Relaxed structures: Fd-3m Ge(111) on Fm-3m CeO2(111)

1 cell of Ge(111) on 1 of CeO2(111), with [1-10] along [10-1]; the film is strained by −4.2% and −4.2% in the plane and +2.4% along its normal. The learned potential PET-MAD placed the film on the substrate, for up to three pairs of terminations. DFT then relaxed up to 6 Å on each side of the interface, with the rest of the substrate held and the rest of the film rigid, and the same atoms of each slab alone.

The interface (Ce6Ge14HO12), relaxed in r2SCAN+rVV10:
33
Lattice="3.8341 0 0 -1.917 3.3204 0 0 0 56" pbc="T T F"
O 0.004 0.002 7.08
Ce 1.919 1.106 7.835
O 0.002 2.215 8.634
O 1.918 1.107 10.155
Ce -0.002 2.216 10.951
O 0 0 11.725
O 0 2.214 13.288
Ce 0 0 14.07
O 1.917 1.107 14.853
O 0 0 16.418
Ce 1.917 1.107 17.201
O 0 2.214 17.983
O 1.916 1.107 19.588
Ce -0.001 2.214 20.309
O 3.833 0 21.221
O -0.002 2.214 22.852
Ce 1.915 3.32 23.424
O 1.914 1.107 24.671
Ge 1.922 1.101 26.479
Ge -1.911 3.314 27.347
Ge 1.913 3.319 29.78
Ge -0.002 2.211 30.659
Ge 0.007 2.205 33.096
Ge 1.923 1.098 33.993
Ge 1.924 1.098 36.442
Ge -1.911 3.312 37.34
Ge -1.91 3.312 39.788
Ge 0.006 2.205 40.686
Ge 0.016 2.205 43.129
Ge 1.934 1.099 44.027
Ge 1.938 1.1 46.463
Ge -1.896 3.314 47.325
H -1.893 3.314 48.863

The strained slab of Fd-3m Ge(111) alone (Ge14H), relaxed in r2SCAN+rVV10:
15
Lattice="3.8341 0 0 -1.917 3.3204 0 0 0 35.84" pbc="T T F"
Ge 1.907 1.112 6.683
Ge 3.823 0.005 7.641
Ge -1.912 3.312 10.095
Ge 0.004 2.205 10.998
Ge -0.001 2.207 13.445
Ge 1.916 1.101 14.343
Ge 1.916 1.1 16.792
Ge 1.916 3.314 17.689
Ge 1.916 3.314 20.138
Ge -0.001 2.207 21.036
Ge 0.008 2.207 23.479
Ge 1.926 1.101 24.377
Ge 1.93 1.102 26.813
Ge -1.904 3.316 27.675
H -1.901 3.316 29.213
